Relaxed structures: In0.1875Al0.125Ga0.6875As0.375P0.625/GaAs0.8125P0.1875 on GaAs(001)

Each layer is strained to the substrate's lattice, and an alloy is one quasirandom cell.

A superlattice of the two layers (Al4As27Ga39In5P21), relaxed in r2SCAN:
96
Lattice="7.9917 0 0 0 7.9917 0 0 0 33.3954" pbc="T T T"
In 3.986 4.051 0.743
In 3.988 7.937 0.743
Ga 0.007 4.004 0.801
Al 0.01 7.981 0.806
P 1.919 4.011 2.218
P 6.071 4.018 2.175
P 1.92 7.975 2.22
P 6.072 7.968 2.176
Ga 5.982 1.998 3.441
Al 2.02 1.998 3.502
Ga 6.025 5.992 3.52
Ga 1.968 5.991 3.558
P 4.036 1.999 4.8
As 7.961 1.998 4.848
P 4.017 5.992 4.837
P 7.97 5.993 4.885
Ga 4.062 0.013 6.157
Ga 4.063 3.983 6.157
Ga 7.925 4.03 6.207
Ga 7.925 7.957 6.207
As 1.998 0.071 7.498
As 1.998 3.926 7.497
P 5.994 4.01 7.581
P 5.995 7.977 7.583
Ga 6.023 2 8.896
Ga 5.983 5.992 8.944
Ga 1.954 2 8.964
In 2.004 5.993 9.037
As 4.006 1.998 10.258
As 7.967 1.994 10.436
P 4.121 5.994 10.354
As 7.871 5.997 10.527
Al 7.964 0.016 11.923
In 4.026 4.014 11.872
Ga 7.958 3.979 11.916
In 4.03 7.974 11.872
P 1.913 4.004 13.288
P 1.917 7.984 13.29
P 6.081 0.011 13.354
P 6.077 3.986 13.351
Al 2.012 1.999 14.587
Ga 1.96 5.992 14.624
Ga 5.988 1.999 14.652
Ga 6.032 5.993 14.654
P 3.984 2 15.934
P 3.989 5.992 15.919
As 0.022 1.999 16.02
P 0.008 5.994 15.997
Ga 3.991 4.003 17.261
Ga 3.991 7.985 17.258
Ga 0.005 4.052 17.356
Ga 0.005 7.936 17.355
As 2.024 4.016 18.726
As 5.968 4.016 18.715
As 2.024 7.971 18.725
As 5.968 7.972 18.713
Ga 2.003 1.998 20.107
Ga 5.989 1.998 20.1
Ga 2.056 5.994 20.164
Ga 5.936 5.994 20.155
As 3.997 1.998 21.509
As 7.99 1.998 21.519
P 3.998 5.994 21.527
As 7.99 5.994 21.521
Ga 0 3.998 22.939
Ga 3.997 4.038 22.875
Ga 3.997 7.95 22.875
Ga 0 7.99 22.939
As 2.026 4.002 24.318
As 5.967 4.002 24.318
As 2.025 7.986 24.318
As 5.967 7.986 24.318
Ga 2.06 1.998 25.725
Ga 5.933 1.998 25.725
Ga 2.054 5.994 25.736
Ga 5.939 5.994 25.735
As 0 1.998 27.072
P 3.997 1.998 27.107
As 0 5.994 27.073
P 3.997 5.994 27.11
Ga 3.998 0.002 28.439
Ga 3.998 3.994 28.437
Ga -0.001 4.001 28.471
Ga -0.001 7.987 28.471
As 1.995 4.001 29.863
As 5.998 4.001 29.869
As 1.993 7.986 29.865
As 5.999 7.986 29.871
Ga 1.961 2 31.263
Ga 6.029 2 31.273
Ga 2.003 5.992 31.29
Ga 5.988 5.992 31.3
As 3.99 1.999 32.585
P 3.99 5.994 32.555
As 0.006 5.996 32.749
As 0.005 1.994 32.763
